Relaxed surfaces of N3Ti4Pt2 (P-3m1)

Miller indices refer to the conventional cell with roughly a = 3.0 Å, c = 13.6 Å. A slab's termination, or an adsorbate's site, needn't be the most stable one. Unless it was free, the lattice is the bulk crystal's, which may come from another functional.

A (11-20) slab (15 N, 10 Pt and 20 Ti atoms), relaxed in r2SCAN:
45
Lattice="5.1157 0 0 0 13.7865 0 0 0 20.6071" pbc="T T F"
N 0 0 7.359
N 3.291 2.505 7.352
Ti 4.842 3.702 7.433
Ti 0.274 10.085 7.433
N 1.825 11.282 7.352
Ti 1.613 1.244 7.505
Ti 3.502 12.542 7.505
Pt 1.468 5.685 7.589
Pt 3.648 8.101 7.589
Ti 4.203 1.254 8.713
Ti 2.407 3.677 8.732
Ti 2.709 10.109 8.732
Ti 0.912 12.532 8.713
N 2.558 0 8.762
N 0.748 2.49 8.765
Pt 4.175 5.681 8.822
Pt 0.941 8.105 8.822
N 4.368 11.297 8.765
N 0 0 10.304
Ti 1.627 1.245 10.304
N 3.31 2.497 10.304
Ti 4.965 3.614 10.304
Pt 1.772 5.721 10.304
Pt 3.344 8.065 10.304
Ti 0.151 10.173 10.304
N 1.806 11.29 10.304
Ti 3.489 12.541 10.304
N 2.558 0 11.845
N 0.748 2.49 11.842
Pt 4.175 5.681 11.786
Pt 0.941 8.105 11.786
N 4.368 11.297 11.842
Ti 4.203 1.254 11.894
Ti 2.407 3.677 11.875
Ti 2.709 10.109 11.875
Ti 0.912 12.532 11.894
Pt 1.468 5.685 13.018
Pt 3.648 8.101 13.018
Ti 1.613 1.244 13.102
Ti 3.502 12.542 13.102
N 0 0 13.248
Ti 4.842 3.702 13.174
Ti 0.274 10.085 13.174
N 3.291 2.505 13.255
N 1.825 11.282 13.255

A (11-20) slab with F added as an adsorbate (1 F, 15 N, 10 Pt and 20 Ti atoms), relaxed in r2SCAN with the first 27 atoms held:
46
Lattice="5.1157 0 0 0 13.7865 0 0 0 20.6071" pbc="T T F"
N 0 0 6.109
N 3.291 2.505 6.102
N 1.825 11.282 6.102
Ti 4.842 3.702 6.183
Ti 0.274 10.085 6.183
Ti 1.613 1.244 6.255
Pt 1.468 5.685 6.339
Pt 3.648 8.101 6.339
Ti 3.502 12.542 6.255
N 2.558 0 7.512
Ti 4.203 1.254 7.463
N 0.748 2.49 7.515
Ti 2.407 3.677 7.482
Ti 2.709 10.109 7.482
N 4.368 11.297 7.515
Ti 0.912 12.532 7.463
Pt 4.175 5.681 7.572
Pt 0.941 8.105 7.572
N 0 0 9.054
Ti 1.627 1.245 9.054
N 3.31 2.497 9.054
Ti 4.965 3.614 9.054
Pt 1.772 5.721 9.054
Pt 3.344 8.065 9.054
Ti 0.151 10.173 9.054
N 1.806 11.29 9.054
Ti 3.489 12.541 9.054
N 2.558 0 10.587
Ti 4.23 1.263 10.615
N 0.765 2.489 10.606
Ti 2.416 3.659 10.63
Pt 4.222 5.671 10.553
Pt 0.894 8.116 10.553
Ti 2.7 10.127 10.63
N 4.351 11.298 10.607
Ti 0.886 12.524 10.615
Pt 1.538 5.699 11.759
Pt 3.578 8.087 11.759
N 0 0 11.949
Ti 1.67 1.159 11.942
Ti 4.89 3.686 11.928
Ti 0.226 10.1 11.928
Ti 3.446 12.627 11.943
N 3.337 2.525 11.977
N 1.779 11.262 11.978
F 2.558 0 13.323
